Relaxed structures: Ge/Si0.96875Ge0.03125 on Si0.75Ge0.25(001)

Each layer is strained to the substrate's lattice, and an alloy is one quasirandom cell.

A superlattice of the two layers (Ge49Si47), relaxed in r2SCAN:
96
Lattice="7.7584 0 0 0 7.7584 0 0 0 33.5126" pbc="T T T"
Ge 0 0 0.701
Ge 3.879 0 0.701
Ge 0 3.879 0.702
Ge 3.879 3.879 0.702
Ge 1.94 0 2.152
Ge 5.819 0 2.152
Ge 1.94 3.879 2.152
Ge 5.819 3.879 2.152
Ge 1.94 1.94 3.597
Ge 5.819 1.94 3.597
Ge 1.94 5.819 3.597
Ge 5.819 5.819 3.597
Ge 0 1.939 5.042
Ge 3.879 1.939 5.042
Ge 0 5.819 5.042
Ge 3.879 5.819 5.042
Ge 0 0 6.488
Ge 3.879 0 6.488
Ge 0 3.879 6.488
Ge 3.879 3.879 6.488
Ge 1.94 0 7.933
Ge 5.819 0 7.934
Ge 1.94 3.879 7.933
Ge 5.819 3.879 7.934
Ge 1.94 1.94 9.379
Ge 5.819 1.94 9.38
Ge 1.94 5.819 9.379
Ge 5.819 5.819 9.38
Ge 0 1.94 10.825
Ge 3.879 1.94 10.825
Ge 0 5.819 10.825
Ge 3.879 5.819 10.825
Ge 0 0 12.271
Ge 3.879 0 12.271
Ge 0 3.879 12.271
Ge 3.879 3.879 12.271
Ge 1.94 0 13.717
Ge 5.819 0 13.716
Ge 1.94 3.879 13.716
Ge 5.819 3.879 13.716
Ge 1.94 1.94 15.162
Ge 5.819 1.94 15.16
Ge 1.94 5.819 15.162
Ge 5.819 5.819 15.16
Ge 3.88 1.94 16.611
Ge 7.758 1.94 16.611
Ge 3.88 5.818 16.611
Ge 7.758 5.818 16.611
Si 3.881 0 18
Si 7.756 0 18
Si -0.001 3.879 18.003
Si 3.88 3.879 18.003
Si 1.94 0 19.333
Si 5.819 0 19.344
Si 1.94 3.879 19.343
Si 5.819 3.879 19.345
Si 1.94 1.934 20.684
Si 5.819 1.94 20.692
Si 1.94 5.824 20.684
Si 5.819 5.819 20.692
Si 0.004 1.936 22.035
Si 3.875 1.936 22.035
Si 0.004 5.823 22.035
Si 3.875 5.823 22.035
Si 0.001 0 23.391
Si 3.878 0 23.391
Si 0.025 3.879 23.369
Si 3.855 3.879 23.369
Si 1.94 0 24.739
Si 5.819 0 24.74
Si 1.94 3.879 24.738
Ge 5.819 3.879 24.739
Si 1.94 1.939 26.088
Si 5.819 1.915 26.109
Si 1.94 5.82 26.088
Si 5.819 5.843 26.109
Si 0.004 1.935 27.444
Si 3.875 1.935 27.444
Si 0.004 5.823 27.444
Si 3.875 5.823 27.444
Si 0.005 0 28.795
Si 3.874 0 28.795
Si 0 3.879 28.786
Si 3.879 3.879 28.786
Si 1.94 0 30.145
Si 5.819 0 30.136
Si 1.94 3.879 30.135
Si 5.819 3.879 30.134
Si 1.94 1.942 31.486
Si 5.819 1.94 31.483
Si 1.94 5.817 31.486
Si 5.819 5.818 31.483
Si -0.001 1.94 32.824
Si 3.88 1.94 32.824
Si -0.001 5.818 32.824
Si 3.88 5.818 32.824
